Relaxed crystal structures

PbO2 (Pnma), relaxed in r2SCAN+rVV10:
{"group": "Pnma", "cell": {"a": 8.034, "b": 3.499, "c": 5.607}, "sites": [["Pb", "4c", 0.164, 0.25, 0.1535], ["O", "4c", 0.3667, 0.25, 0.8859], ["O", "4c", 0.3893, 0.25, 0.3976]]}

Nb2W3 (I4/mmm), relaxed in r2SCAN+rVV10:
{"group": "I4/mmm", "cell": {"a": 3.203, "c": 16.092}, "sites": [["Nb", "4e", 0, 0, 0.4002], ["W", "2a", 0, 0, 0], ["W", "4e", 0, 0, 0.2028]]}

Sc4O (I41/amd), relaxed in r2SCAN+rVV10:
{"group": "I4_1/amd", "origin": 1, "cell": {"a": 6.607, "c": 17.614}, "sites": [["Sc", "4a", 0, 0, 0], ["Sc", "4b", 0, 0, 0.5], ["Sc", "8e", 0, 0, 0.2475], ["Sc", "16f", 0.2318, 0.25, 0.125], ["O", "8e", 0, 0, 0.1234]]}

La3Ni4 (Cmcm), relaxed in r2SCAN+rVV10:
{"group": "Cmcm", "cell": {"a": 4.337, "b": 9.284, "c": 13.694}, "sites": [["La", "4c", 0, 0.0384, 0.25], ["La", "8f", 0, 0.2564, 0.5981], ["Ni", "4a", 0, 0, 0], ["Ni", "4c", 0, 0.3385, 0.25], ["Ni", "8f", 0, 0.4528, 0.084]]}

Ti3Mo13 (Amm2), relaxed in r2SCAN+rVV10:
{"group": "Amm2", "cell": {"a": 6.28, "b": 8.873, "c": 8.902}, "sites": [["Ti", "2a", 0, 0, 0], ["Ti", "4c", 0.2524, 0, 0.2558], ["Mo", "2a", 0, 0, 0.5054], ["Mo", "2b", 0.5, 0, 0.0032], ["Mo", "2b", 0.5, 0, 0.5076], ["Mo", "4c", 0.2511, 0, 0.752], ["Mo", "4d", 0, 0.2484, 0.7545], ["Mo", "4e", 0.5, 0.2489, 0.755], ["Mo", "8f", 0.2505, 0.2498, 0.5032]]}

Ti3Mo13 (C2/m), relaxed in r2SCAN+rVV10:
{"group": "C2/m", "cell": {"a": 9.439, "b": 4.439, "c": 12.576, "beta": 109.83}, "sites": [["Ti", "2a", 0, 0, 0], ["Ti", "4i", 0.7508, 0, 0.3126], ["Mo", "4i", 0.745, 0, 0.0639], ["Mo", "4i", 0.4978, 0, 0.125], ["Mo", "4i", 0.2521, 0, 0.1874], ["Mo", "4i", 0.0051, 0, 0.249], ["Mo", "4i", 0.4957, 0, 0.3745], ["Mo", "4i", 0.2487, 0, 0.44], ["Mo", "2c", 0, 0, 0.5]]}
